Relaxed structures: P21 HfZrO4(001) [ferroelectric hafnia (100)] on I-42d CuBS2(101)

2 cells of HfZrO4(001) on 2 of CuBS2(101), with [100] along [010]; the film is strained by +1.7% and −1.3% in the plane and +0.3% along its normal. The learned potential PET-MAD placed the film on the substrate, for up to three pairs of terminations. DFT then relaxed up to 6 Å on each side of the interface, with the rest of the substrate held and the rest of the film rigid, and the same atoms of each slab alone.

The interface (20 B, 20 Cu, 16 Hf, 64 O, 40 S and 16 Zr atoms), relaxed in r2SCAN+rVV10:
176
Lattice="4.9743 0 0 0 10.2938 0 0 0 56" pbc="T T F"
S 1.211 3.147 6.631
S 3.699 8.294 6.631
S 3.466 1.064 7.261
S 0.979 6.211 7.261
B 0.268 4.503 7.448
B 2.755 9.65 7.448
B 2.464 2.561 7.936
B 4.951 7.708 7.936
S 3.653 4.152 8.278
S 1.166 9.299 8.278
Cu 4.912 0.728 9.006
Cu 2.424 5.875 9.006
S 1.515 2.241 9.594
S 4.003 7.388 9.594
Cu 0.007 3.855 10.088
Cu 2.494 9.002 10.088
S 3.728 0.425 10.901
S 1.241 5.572 10.901
B 2.484 1.873 11.22
B 4.971 7.02 11.22
S 3.468 3.468 11.755
S 0.981 8.615 11.755
B 2.487 5.055 12.3
B 0 10.202 12.3
S 1.244 1.368 12.614
S 3.731 6.515 12.614
Cu 0 3.083 13.389
Cu 2.487 8.229 13.389
S 1.507 4.67 13.933
S 3.994 9.817 13.933
Cu 2.487 1.11 14.477
Cu 0 6.257 14.477
S 3.731 2.824 15.252
S 1.244 7.971 15.252
B 2.487 4.284 15.566
B 0 9.431 15.566
S 0.981 0.725 16.11
S 3.468 5.872 16.11
B 0 2.312 16.655
B 2.487 7.459 16.655
S 1.244 3.772 16.969
S 3.731 8.919 16.969
Cu 2.487 0.339 17.744
Cu 0 5.486 17.744
S 3.994 1.927 18.288
S 1.507 7.073 18.288
Cu 2.487 3.514 18.832
Cu 0 8.661 18.832
S 1.244 0.081 19.607
S 3.731 5.228 19.607
B 0 1.541 19.921
B 2.487 6.688 19.921
S 0.981 3.128 20.465
S 3.468 8.275 20.465
B 0 4.716 21.01
B 2.487 9.863 21.01
S 3.731 1.029 21.324
S 1.244 6.176 21.324
Cu 2.487 2.743 22.098
Cu 0 7.89 22.098
S 1.501 9.488 22.632
S 3.997 4.329 22.652
Cu 4.915 0.742 23.221
Cu 2.455 5.881 23.205
S 1.231 2.459 23.917
S 3.713 7.606 23.936
B 4.971 3.902 24.288
B 2.473 9.084 24.253
S 3.459 0.335 24.899
S 0.987 5.495 24.864
B 4.971 7.13 25.339
B 2.402 1.933 25.363
S 1.179 8.622 25.611
S 3.7 3.416 25.698
Cu 2.726 5.387 26.257
S 1.328 1.461 26.849
Cu 4.561 10.132 26.761
S 4.295 6.802 27.093
Cu 2.508 8.019 27.172
Cu 0.346 3.332 27.384
O 4.868 10.121 28.734
O 0.275 4.608 28.795
O 2.659 2.635 29.083
O 2.208 7.891 29.102
Hf 1.251 1.248 29.459
Hf 1.126 6.253 29.626
Hf 3.72 8.972 29.926
Hf 3.845 3.788 30.036
O 2.764 5.492 30.439
O 2.589 0.273 30.521
O 0.021 7.522 30.753
O 0.231 2.381 30.852
O 0.172 5.061 31.346
O 4.949 10.071 31.362
O 2.733 8.086 31.734
O 2.867 3.022 31.793
Zr 3.803 1.177 32.293
Zr 3.789 6.354 32.279
Zr 1.189 3.765 32.636
Zr 1.163 8.948 32.605
O 2.132 0.455 33.167
O 2.158 5.579 33.176
O 4.806 2.459 33.642
O 4.804 7.621 33.615
O 4.793 5.044 33.925
O 4.775 10.21 33.937
O 2.16 3.02 34.401
O 2.16 8.167 34.401
Hf 1.153 1.194 34.925
Hf 1.153 6.341 34.925
Hf 3.83 3.768 35.272
Hf 3.83 8.915 35.272
O 2.827 0.452 35.795
O 2.827 5.599 35.795
O 0.208 2.471 36.308
O 0.208 7.618 36.308
O 0.201 5.043 36.496
O 0.201 10.19 36.496
O 2.854 3.039 37.023
O 2.854 8.186 37.023
Zr 3.821 1.177 37.559
Zr 3.821 6.324 37.559
Zr 1.166 3.751 37.899
Zr 1.166 8.898 37.899
O 2.132 0.463 38.435
O 2.132 5.61 38.435
O 4.785 2.468 38.962
O 4.785 7.615 38.962
O 4.779 5.042 39.149
O 4.779 10.189 39.149
O 2.161 3.02 39.662
O 2.161 8.167 39.662
Hf 1.154 1.194 40.186
Hf 1.154 6.341 40.186
Hf 3.831 3.768 40.533
Hf 3.831 8.915 40.533
O 2.828 0.452 41.055
O 2.828 5.599 41.055
O 0.209 2.471 41.569
O 0.209 7.618 41.569
O 0.202 5.043 41.756
O 0.202 10.19 41.756
O 2.856 3.039 42.283
O 2.856 8.186 42.283
Zr 3.822 1.177 42.82
Zr 3.822 6.324 42.82
Zr 1.167 3.751 43.159
Zr 1.167 8.898 43.159
O 2.134 0.463 43.696
O 2.134 5.61 43.696
O 4.8 2.473 44.164
O 4.8 7.62 44.164
O 4.794 5.044 44.496
O 4.794 10.191 44.496
O 2.195 2.955 44.896
O 2.195 8.102 44.896
Hf 1.17 1.214 45.471
Hf 1.17 6.361 45.471
Hf 3.796 3.765 45.799
Hf 3.796 8.912 45.799
O 2.691 0.287 46.401
O 2.691 5.434 46.401
O 0.122 2.467 46.722
O 0.122 7.614 46.722
O 0.082 5.03 47.255
O 0.082 10.177 47.255
O 2.712 2.816 47.518
O 2.712 7.962 47.518
Zr 3.771 1.233 48.215
Zr 3.771 6.38 48.215
Zr 1.202 3.749 48.379
Zr 1.202 8.896 48.379
O 2.478 0.018 49.153
O 2.478 5.165 49.153
O 0.044 2.437 49.327
O 0.044 7.583 49.327

The strained slab of P21 HfZrO4(001) [ferroelectric hafnia (100)] alone (16 Hf, 64 O and 16 Zr atoms), relaxed in r2SCAN+rVV10:
96
Lattice="4.9743 0 0 0 10.2938 0 0 0 33.6" pbc="T T F"
O 0.03 5.015 6.528
O 0.03 10.161 6.528
O 2.485 2.603 6.736
O 2.485 7.75 6.736
Hf 1.203 1.177 7.444
Hf 1.202 6.324 7.444
Hf 3.778 3.827 7.643
Hf 3.778 8.974 7.643
O 2.686 0.244 8.321
O 2.686 5.391 8.321
O 0.12 2.472 8.553
O 0.12 7.619 8.553
O 0.113 5.065 9.107
O 0.113 10.212 9.107
O 2.765 2.945 9.459
O 2.765 8.092 9.459
Zr 3.809 1.222 10.053
Zr 3.809 6.368 10.053
Zr 1.198 3.824 10.36
Zr 1.198 8.971 10.36
O 2.168 0.465 10.945
O 2.168 5.612 10.945
O 4.824 2.515 11.369
O 4.824 7.662 11.369
O 4.799 5.097 11.685
O 4.799 10.244 11.685
O 2.178 3.062 12.153
O 2.178 8.209 12.153
Hf 1.171 1.236 12.677
Hf 1.171 6.383 12.677
Hf 3.848 3.811 13.024
Hf 3.848 8.957 13.024
O 2.845 0.494 13.547
O 2.845 5.641 13.547
O 0.226 2.514 14.06
O 0.226 7.661 14.06
O 0.219 5.085 14.248
O 0.219 10.232 14.248
O 2.873 3.081 14.775
O 2.873 8.228 14.775
Zr 3.839 1.22 15.311
Zr 3.839 6.367 15.311
Zr 1.184 3.794 15.651
Zr 1.184 8.941 15.651
O 2.151 0.505 16.187
O 2.151 5.652 16.187
O 4.803 2.51 16.715
O 4.803 7.657 16.715
O 4.798 5.085 16.901
O 4.798 10.232 16.901
O 2.179 3.062 17.414
O 2.179 8.209 17.414
Hf 1.173 1.236 17.938
Hf 1.173 6.383 17.938
Hf 3.849 3.811 18.285
Hf 3.849 8.957 18.285
O 2.846 0.494 18.807
O 2.846 5.641 18.807
O 0.227 2.514 19.321
O 0.227 7.661 19.321
O 0.22 5.085 19.508
O 0.22 10.232 19.508
O 2.874 3.081 20.035
O 2.874 8.228 20.035
Zr 3.84 1.22 20.572
Zr 3.84 6.367 20.572
Zr 1.185 3.794 20.911
Zr 1.185 8.941 20.911
O 2.152 0.505 21.448
O 2.152 5.652 21.448
O 4.818 2.516 21.916
O 4.818 7.663 21.916
O 4.812 5.086 22.248
O 4.812 10.233 22.248
O 2.213 2.998 22.648
O 2.213 8.145 22.648
Hf 1.188 1.257 23.223
Hf 1.188 6.404 23.223
Hf 3.814 3.808 23.551
Hf 3.814 8.954 23.551
O 2.709 0.33 24.153
O 2.709 5.477 24.153
O 0.14 2.51 24.474
O 0.14 7.657 24.474
O 0.1 5.073 25.007
O 0.1 10.22 25.007
O 2.73 2.858 25.27
O 2.73 8.005 25.27
Zr 3.789 1.275 25.967
Zr 3.789 6.422 25.967
Zr 1.22 3.792 26.131
Zr 1.22 8.939 26.131
O 2.496 0.06 26.905
O 2.496 5.207 26.905
O 0.062 2.479 27.079
O 0.062 7.626 27.079

The interface (20 B, 20 Cu, 16 Hf, 64 O, 40 S and 16 Zr atoms), relaxed in r2SCAN+rVV10:
176
Lattice="4.9743 0 0 0 10.2938 0 0 0 56" pbc="T T F"
S 1.211 3.147 6.641
S 3.699 8.294 6.641
S 3.466 1.064 7.27
S 0.979 6.211 7.27
B 0.268 4.503 7.458
B 2.755 9.65 7.458
B 2.464 2.561 7.946
B 4.951 7.708 7.946
S 3.653 4.152 8.288
S 1.166 9.299 8.288
Cu 4.912 0.728 9.016
Cu 2.424 5.875 9.016
S 1.515 2.241 9.604
S 4.003 7.388 9.604
Cu 0.007 3.855 10.097
Cu 2.494 9.002 10.097
S 3.728 0.425 10.911
S 1.241 5.572 10.911
B 2.484 1.873 11.229
B 4.971 7.02 11.229
S 3.468 3.468 11.765
S 0.981 8.615 11.765
B 2.487 5.055 12.309
B 0 10.202 12.309
S 1.244 1.368 12.623
S 3.731 6.515 12.623
Cu 0 3.083 13.398
Cu 2.487 8.229 13.398
S 1.507 4.67 13.942
S 3.994 9.817 13.942
Cu 2.487 1.11 14.487
Cu 0 6.257 14.487
S 3.731 2.824 15.261
S 1.244 7.971 15.261
B 2.487 4.284 15.576
B 0 9.431 15.576
S 0.981 0.725 16.12
S 3.468 5.872 16.12
B 0 2.312 16.664
B 2.487 7.459 16.664
S 1.244 3.772 16.979
S 3.731 8.919 16.979
Cu 2.487 0.339 17.753
Cu 0 5.486 17.753
S 3.994 1.927 18.297
S 1.507 7.073 18.297
Cu 2.487 3.514 18.842
Cu 0 8.661 18.842
S 1.244 0.081 19.616
S 3.731 5.228 19.616
B 0 1.541 19.931
B 2.487 6.688 19.931
S 0.981 3.128 20.475
S 3.468 8.275 20.475
B 0 4.716 21.019
B 2.487 9.863 21.019
S 3.731 1.029 21.333
S 1.244 6.176 21.333
Cu 2.487 2.743 22.108
Cu 0 7.89 22.108
S 3.986 4.341 22.64
S 1.509 9.476 22.662
Cu 4.939 0.733 23.215
Cu 2.43 5.891 23.228
S 1.222 2.459 23.945
S 3.719 7.607 23.927
B 4.958 3.938 24.262
B 2.483 9.049 24.298
S 3.471 0.348 24.875
S 0.969 5.483 24.901
B 2.476 1.981 25.349
B 4.889 7.08 25.373
S 3.663 3.47 25.621
S 1.218 8.56 25.71
Cu 0.232 0.231 26.269
Cu 2.123 5.002 26.731
S 3.837 6.615 26.87
S 1.797 1.649 27.106
Cu 0.01 2.858 27.187
Cu 2.849 8.485 27.394
O 2.381 4.983 28.712
O 2.793 9.753 28.807
O 4.652 2.81 29.107
O 0.15 7.782 29.103
Zr 3.727 6.361 29.532
Zr 3.625 1.118 29.65
Zr 1.252 3.825 29.925
Zr 1.349 8.935 30.041
O 0.319 0.391 30.457
O 0.189 5.461 30.565
O 2.509 2.387 30.798
O 2.709 7.551 30.91
O 2.554 4.968 31.345
O 2.675 10.217 31.376
O 0.231 2.93 31.752
O 0.348 8.141 31.809
Hf 1.321 1.224 32.284
Hf 1.344 6.335 32.289
Hf 3.665 3.821 32.633
Hf 3.677 8.928 32.656
O 4.687 0.42 33.183
O 4.67 5.584 33.185
O 2.323 2.484 33.602
O 2.322 7.613 33.635
O 2.312 5.071 33.926
O 2.329 10.204 33.931
O 4.632 3.06 34.406
O 4.632 8.207 34.406
Zr 3.666 1.198 34.943
Zr 3.666 6.345 34.943
Zr 1.347 3.772 35.282
Zr 1.347 8.919 35.282
O 0.38 0.484 35.819
O 0.38 5.631 35.819
O 2.702 2.489 36.346
O 2.702 7.636 36.346
O 2.707 5.063 36.533
O 2.707 10.21 36.533
O 0.352 3.041 37.045
O 0.352 8.188 37.045
Hf 1.358 1.215 37.569
Hf 1.358 6.362 37.569
Hf 3.655 3.789 37.917
Hf 3.655 8.936 37.917
O 4.659 0.473 38.439
O 4.659 5.62 38.439
O 2.304 2.492 38.952
O 2.304 7.639 38.952
O 2.311 5.064 39.14
O 2.311 10.211 39.14
O 4.631 3.06 39.667
O 4.631 8.207 39.667
Zr 3.665 1.198 40.203
Zr 3.665 6.345 40.203
Zr 1.345 3.772 40.543
Zr 1.345 8.919 40.543
O 0.379 0.484 41.079
O 0.379 5.631 41.079
O 2.701 2.489 41.607
O 2.701 7.636 41.607
O 2.706 5.063 41.793
O 2.706 10.21 41.793
O 0.351 3.041 42.306
O 0.351 8.188 42.306
Hf 1.357 1.215 42.83
Hf 1.357 6.362 42.83
Hf 3.654 3.789 43.177
Hf 3.654 8.936 43.177
O 4.658 0.473 43.699
O 4.658 5.62 43.699
O 2.312 2.505 44.165
O 2.312 7.652 44.165
O 2.331 5.07 44.486
O 2.331 10.217 44.486
O 4.657 3.013 44.91
O 4.657 8.16 44.91
Zr 3.682 1.232 45.495
Zr 3.682 6.379 45.495
Zr 1.32 3.776 45.801
Zr 1.32 8.923 45.801
O 0.258 0.335 46.409
O 0.258 5.482 46.409
O 2.588 2.463 46.746
O 2.588 7.61 46.746
O 2.596 5.027 47.307
O 2.596 10.174 47.307
O 0.192 2.797 47.539
O 0.192 7.944 47.539
Hf 1.285 1.238 48.217
Hf 1.285 6.385 48.217
Hf 3.689 3.743 48.416
Hf 3.689 8.89 48.416
O 4.965 0.01 49.141
O 4.965 5.157 49.141
O 2.51 2.43 49.332
O 2.51 7.577 49.332

The strained slab of P21 HfZrO4(001) [ferroelectric hafnia (100)] alone (16 Hf, 64 O and 16 Zr atoms), relaxed in r2SCAN+rVV10:
96
Lattice="4.9743 0 0 0 10.2938 0 0 0 33.6" pbc="T T F"
O 2.543 5.047 6.527
O 2.543 10.194 6.527
O 4.97 2.646 6.715
O 4.97 7.793 6.715
Zr 3.704 1.209 7.466
Zr 3.704 6.356 7.466
Zr 1.301 3.849 7.637
Zr 1.3 8.996 7.637
O 0.244 0.289 8.332
O 0.245 5.436 8.332
O 2.584 2.488 8.588
O 2.583 7.635 8.587
O 2.627 5.08 9.128
O 2.627 10.227 9.128
O 0.228 2.919 9.46
O 0.227 8.066 9.46
Hf 1.321 1.231 10.046
Hf 1.321 6.378 10.046
Hf 3.671 3.829 10.382
Hf 3.671 8.976 10.382
O 4.688 0.437 10.951
O 4.688 5.584 10.951
O 2.321 2.509 11.353
O 2.321 7.656 11.353
O 2.32 5.093 11.684
O 2.32 10.24 11.684
O 4.632 3.085 12.154
O 4.632 8.232 12.154
Zr 3.666 1.224 12.69
Zr 3.666 6.371 12.69
Zr 1.346 3.798 13.03
Zr 1.346 8.944 13.03
O 0.38 0.509 13.566
O 0.38 5.656 13.566
O 2.702 2.514 14.094
O 2.702 7.661 14.094
O 2.707 5.089 14.28
O 2.707 10.236 14.28
O 0.351 3.066 14.793
O 0.351 8.213 14.793
Hf 1.358 1.24 15.317
Hf 1.358 6.387 15.317
Hf 3.655 3.815 15.664
Hf 3.655 8.961 15.664
O 4.659 0.498 16.186
O 4.659 5.645 16.186
O 2.303 2.518 16.7
O 2.303 7.665 16.7
O 2.31 5.089 16.887
O 2.31 10.236 16.887
O 4.631 3.085 17.414
O 4.631 8.232 17.414
Zr 3.664 1.224 17.951
Zr 3.664 6.371 17.951
Zr 1.345 3.798 18.29
Zr 1.345 8.944 18.29
O 0.379 0.509 18.827
O 0.379 5.656 18.827
O 2.701 2.514 19.354
O 2.701 7.661 19.354
O 2.706 5.089 19.541
O 2.706 10.236 19.541
O 0.35 3.066 20.053
O 0.35 8.213 20.053
Hf 1.357 1.24 20.577
Hf 1.357 6.387 20.577
Hf 3.654 3.815 20.924
Hf 3.654 8.961 20.924
O 4.658 0.498 21.447
O 4.658 5.645 21.447
O 2.312 2.53 21.913
O 2.312 7.677 21.913
O 2.33 5.096 22.233
O 2.33 10.243 22.233
O 4.657 3.039 22.657
O 4.657 8.185 22.657
Zr 3.682 1.258 23.242
Zr 3.682 6.405 23.242
Zr 1.319 3.802 23.549
Zr 1.319 8.949 23.549
O 0.258 0.361 24.157
O 0.258 5.507 24.157
O 2.587 2.489 24.493
O 2.587 7.635 24.493
O 2.596 5.052 25.055
O 2.596 10.199 25.055
O 0.192 2.822 25.286
O 0.192 7.969 25.286
Hf 1.284 1.263 25.964
Hf 1.284 6.41 25.964
Hf 3.689 3.769 26.164
Hf 3.689 8.916 26.164
O 4.965 0.035 26.888
O 4.965 5.182 26.888
O 2.509 2.456 27.079
O 2.509 7.603 27.079

The interface (20 B, 20 Cu, 16 Hf, 64 O, 40 S and 16 Zr atoms), relaxed in r2SCAN+rVV10:
176
Lattice="4.9743 0 0 0 10.2938 0 0 0 56" pbc="T T F"
S 4.327 5.088 6.576
S 1.839 10.235 6.576
Cu 2.574 3.954 6.727
Cu 0.087 9.101 6.727
Cu 0.241 1.209 7.548
Cu 2.728 6.356 7.548
S 1.191 3.138 8.097
S 3.678 8.284 8.097
B 4.929 4.648 8.342
B 2.442 9.795 8.342
S 3.47 1.075 8.913
S 0.982 6.222 8.913
B 2.497 2.661 9.474
B 0.01 7.808 9.474
S 3.721 4.126 9.785
S 1.234 9.273 9.785
Cu 4.962 0.695 10.556
Cu 2.475 5.842 10.556
S 1.515 2.265 11.1
S 4.002 7.412 11.1
Cu 0 3.853 11.644
Cu 2.487 9 11.644
S 3.731 0.42 12.418
S 1.244 5.567 12.418
B 2.487 1.881 12.733
B 0 7.027 12.733
S 3.468 3.468 13.277
S 0.981 8.615 13.277
B 2.487 5.055 13.821
B 0 10.202 13.821
S 1.244 1.368 14.136
S 3.731 6.515 14.136
Cu 0 3.083 14.91
Cu 2.487 8.229 14.91
S 1.507 4.67 15.454
S 3.994 9.817 15.454
Cu 2.487 1.11 15.999
Cu 0 6.257 15.999
S 3.731 2.824 16.773
S 1.244 7.971 16.773
B 2.487 4.284 17.088
B 0 9.431 17.088
S 0.981 0.725 17.632
S 3.468 5.872 17.632
B 0 2.312 18.176
B 2.487 7.459 18.176
S 1.244 3.772 18.491
S 3.731 8.919 18.491
Cu 2.487 0.339 19.265
Cu 0 5.486 19.265
S 3.994 1.927 19.809
S 1.507 7.073 19.809
Cu 2.487 3.514 20.354
Cu 0 8.661 20.354
S 1.244 0.081 21.128
S 3.731 5.228 21.128
B 0 1.541 21.443
B 2.487 6.688 21.443
S 0.981 3.128 21.987
S 3.468 8.275 21.987
B 4.968 4.707 22.52
B 2.477 9.88 22.539
S 1.219 6.185 22.825
S 3.732 1.026 22.871
Cu 2.464 2.723 23.665
Cu 4.939 7.888 23.691
S 4.012 4.301 24.146
S 1.466 9.536 24.147
Cu 2.485 5.83 24.619
Cu 4.88 0.791 24.83
S 3.552 7.592 25.421
S 1.248 2.479 25.547
B 0.085 4.014 25.764
B 2.414 9.208 25.81
B 0.189 7.233 26.147
S 1.022 5.582 26.304
S 3.433 0.344 26.522
B 2.499 2.041 27.023
S 1.041 8.598 27.012
S 3.782 3.563 27.138
O 2.109 2.037 28.354
O 3.129 7.499 28.852
O 0.459 5.351 29.143
O 0.051 0.291 29.171
Hf 4.184 4.009 29.603
Hf 4.039 8.989 29.769
Hf 1.466 1.271 30.045
Hf 1.78 6.595 29.982
O 0.514 2.983 30.621
O 0.656 8.17 30.595
O 3.033 5.138 30.832
O 2.846 10.223 30.883
O 2.907 2.55 31.277
O 3.003 7.729 31.426
O 0.549 0.446 31.835
O 0.716 5.687 31.799
Zr 1.683 3.895 32.306
Zr 1.677 9.023 32.386
Zr 3.973 1.381 32.653
Zr 4.063 6.463 32.681
O 0.012 3.169 33.216
O 0.019 8.268 33.252
O 2.668 0.049 33.687
O 2.685 5.172 33.672
O 2.642 2.626 33.954
O 2.651 7.763 33.986
O 0.031 0.585 34.453
O 0.031 5.732 34.453
Hf 3.999 3.906 34.977
Hf 3.999 9.053 34.977
Hf 1.701 1.334 35.325
Hf 1.701 6.481 35.325
O 0.698 3.164 35.847
O 0.698 8.311 35.847
O 3.053 0.037 36.36
O 3.053 5.184 36.36
O 3.046 2.609 36.548
O 3.046 7.755 36.548
O 0.726 0.605 37.075
O 0.726 5.751 37.075
Zr 1.692 3.89 37.611
Zr 1.692 9.037 37.611
Zr 4.011 1.317 37.951
Zr 4.011 6.464 37.951
O 0.004 3.175 38.487
O 0.004 8.322 38.487
O 2.656 0.034 39.015
O 2.656 5.181 39.015
O 2.651 2.608 39.201
O 2.651 7.755 39.201
O 0.032 0.585 39.714
O 0.032 5.732 39.714
Hf 4 3.906 40.238
Hf 4 9.053 40.238
Hf 1.702 1.334 40.585
Hf 1.702 6.481 40.585
O 0.699 3.164 41.107
O 0.699 8.311 41.107
O 3.054 0.037 41.621
O 3.054 5.184 41.621
O 3.047 2.609 41.808
O 3.047 7.755 41.808
O 0.727 0.605 42.335
O 0.727 5.751 42.335
Zr 1.693 3.89 42.872
Zr 1.693 9.037 42.872
Zr 4.012 1.317 43.211
Zr 4.012 6.464 43.211
O 0.005 3.175 43.748
O 0.005 8.322 43.748
O 2.671 0.039 44.217
O 2.671 5.186 44.217
O 2.665 2.609 44.548
O 2.665 7.756 44.548
O 0.066 0.521 44.948
O 0.066 5.668 44.948
Hf 4.015 3.927 45.523
Hf 4.015 9.074 45.523
Hf 1.667 1.331 45.851
Hf 1.667 6.477 45.851
O 0.562 3 46.453
O 0.562 8.147 46.453
O 2.967 0.033 46.774
O 2.967 5.18 46.774
O 2.928 2.596 47.307
O 2.928 7.743 47.307
O 0.583 0.381 47.57
O 0.583 5.528 47.57
Zr 1.642 3.946 48.267
Zr 1.642 9.092 48.267
Zr 4.047 1.315 48.431
Zr 4.047 6.462 48.431
O 0.349 2.731 49.205
O 0.349 7.878 49.205
O 2.889 0.002 49.379
O 2.889 5.149 49.379
